Relaxed structures: I-42d CdSiAs2(110) on Amm2 BaTiO3(010)

1 cell of CdSiAs2(110) on 2 of BaTiO3(010), with [1-1-1] along [10-1]; the film is strained by +4.1% and −4.8% in the plane and −0.5% along its normal. The learned potential PET-MAD placed the film on the substrate, for up to three pairs of terminations. DFT then relaxed up to 6 Å on each side of the interface, with the rest of the substrate held and the rest of the film rigid, and the same atoms of each slab alone.

The interface (22 As, 14 Ba, 11 Cd, 42 O, 11 Si and 14 Ti atoms), relaxed in r2SCAN+rVV10:
114
Lattice="3.9716 5.6833 0 -3.9716 5.6833 0 0 0 56" pbc="T T F"
O -1.988 7.101 6.777
O 1.984 7.101 6.777
Ba 0.003 0.006 7.836
Ba 0.003 5.689 7.836
O -0.005 3.015 7.934
O -0.005 8.698 7.934
Ti -1.976 8.311 8.02
Ti 1.995 8.311 8.02
O -1.989 4.432 9.32
O 1.982 4.432 9.32
O -1.985 7.196 9.44
O 1.986 7.196 9.44
O -0.003 0.065 10.769
Ba 0.003 2.854 10.819
Ti -1.98 5.599 10.766
Ti 1.992 5.599 10.766
O -0.003 5.748 10.769
Ba 0.003 8.537 10.819
O -1.986 4.355 12.183
O 1.986 4.354 12.183
O -1.986 7.196 12.229
O 1.986 7.196 12.229
Ba 0 0.008 13.623
O 0 2.919 13.623
Ba 0 5.691 13.623
Ti -1.986 8.466 13.623
Ti 1.986 8.466 13.623
O 0 8.603 13.623
O -1.986 7.196 15.017
O 1.986 7.196 15.017
O -1.986 4.355 15.064
O 1.986 4.354 15.064
O 0 0.078 16.457
Ba 0 2.849 16.457
Ti -1.986 5.625 16.457
Ti 1.986 5.625 16.457
O 0 5.761 16.457
Ba 0 8.532 16.457
O -1.986 4.355 17.851
O 1.986 4.354 17.851
O -1.986 7.196 17.898
O 1.986 7.196 17.898
Ba 0 0.008 19.292
O 0 2.919 19.292
Ba 0 5.691 19.292
Ti -1.986 8.466 19.292
Ti 1.986 8.466 19.292
O 0 8.603 19.292
O -1.981 7.185 20.682
O 1.993 7.21 20.7
O -1.983 4.363 20.788
O 1.996 4.351 20.779
Ba -0.021 2.888 22.082
Ti -2.055 5.687 22.135
O 0.041 5.771 22.147
Ba -0.015 8.579 22.088
O 0.039 0.1 22.155
Ti 1.926 5.633 22.152
O -1.949 7.243 23.438
O 2.021 4.483 23.623
O 1.976 7.234 23.584
O -1.966 4.475 23.682
Ti 1.903 2.74 24.828
O 0.027 2.952 24.77
Ti 1.929 8.555 24.797
O 0.05 8.709 24.869
Ba 0.006 5.839 25.087
Ba -0.051 0.114 25.223
O -1.959 7.223 26.125
O 2.022 7.487 26.442
As -0.039 4.087 27.726
Si -1.741 2.564 27.931
As 0.363 9.728 28.015
Cd -1.88 8.336 28.176
As 2.243 6.734 29.761
Cd 0.141 5.2 30.036
Si 0.133 10.991 29.983
As -1.97 6.74 30.215
As -0.008 9.61 31.909
Cd 2.095 8.065 32.029
Si -1.85 8.159 32.096
As 0.254 3.888 32.282
As -1.711 6.76 33.99
Si 0.126 5.309 34.159
Cd 0.13 10.961 34.151
As 1.967 6.75 34.33
As -0.017 3.907 36.061
Cd -1.854 8.121 36.24
Si 2.114 8.148 36.233
As 0.275 9.601 36.402
As 2.26 6.76 38.142
Cd 0.13 5.278 38.303
Si 0.126 10.992 38.311
As -2.005 6.75 38.482
As -0.017 9.59 40.213
Si -1.858 8.148 40.385
Cd 2.117 8.121 40.392
As 0.275 3.918 40.553
As -1.711 6.76 42.294
Si 0.126 5.309 42.463
Cd 0.13 10.961 42.455
As 1.967 6.75 42.634
As -0.005 3.911 44.392
Cd -1.817 8.13 44.52
Si 2.1 8.164 44.512
As 0.29 9.648 44.709
As 2.226 6.718 46.369
Si 0.168 11.059 46.642
Cd 0.157 5.152 46.754
As -1.915 6.793 46.805
Cd -1.849 2.818 48.234
Si 1.934 2.975 48.22
As -0.091 9.871 48.668
As 0.225 4.004 49.214

The strained slab of I-42d CdSiAs2(110) alone (22 As, 11 Cd and 11 Si atoms), relaxed in r2SCAN+rVV10:
44
Lattice="3.9716 5.6833 0 -3.9716 5.6833 0 0 0 35.84" pbc="T T F"
As 0.005 4.002 6.989
As 0.362 9.875 7.582
Cd -1.874 8.524 7.967
Si -1.668 2.97 8.054
Cd 0.055 5.14 9.45
As 2.151 6.762 9.423
Si 0.084 11.053 9.6
As -1.989 6.738 9.844
As -0.041 9.643 11.514
Cd 2.062 8.12 11.706
Si -1.86 8.169 11.716
As 0.247 3.92 11.83
As -1.734 6.76 13.598
Si 0.103 5.309 13.767
Cd 0.108 10.961 13.759
As 1.944 6.751 13.938
As -0.04 3.907 15.669
Cd -1.877 8.121 15.848
Si 2.091 8.148 15.841
As 0.252 9.601 16.01
As 2.237 6.76 17.75
Cd 0.108 5.278 17.911
Si 0.103 10.992 17.919
As -2.028 6.751 18.09
As -0.04 9.59 19.821
Si -1.881 8.148 19.992
Cd 2.095 8.121 20
As 0.252 3.918 20.162
As -1.734 6.76 21.902
Si 0.103 5.309 22.071
Cd 0.108 10.961 22.063
As 1.944 6.751 22.242
As -0.028 3.911 24
Cd -1.84 8.13 24.128
Si 2.077 8.164 24.12
As 0.267 9.648 24.317
As 2.203 6.718 25.977
Si 0.145 11.059 26.25
Cd 0.134 5.152 26.362
As -1.938 6.793 26.413
Cd -1.872 2.818 27.842
Si 1.911 2.975 27.828
As -0.114 9.871 28.276
As 0.202 4.004 28.822
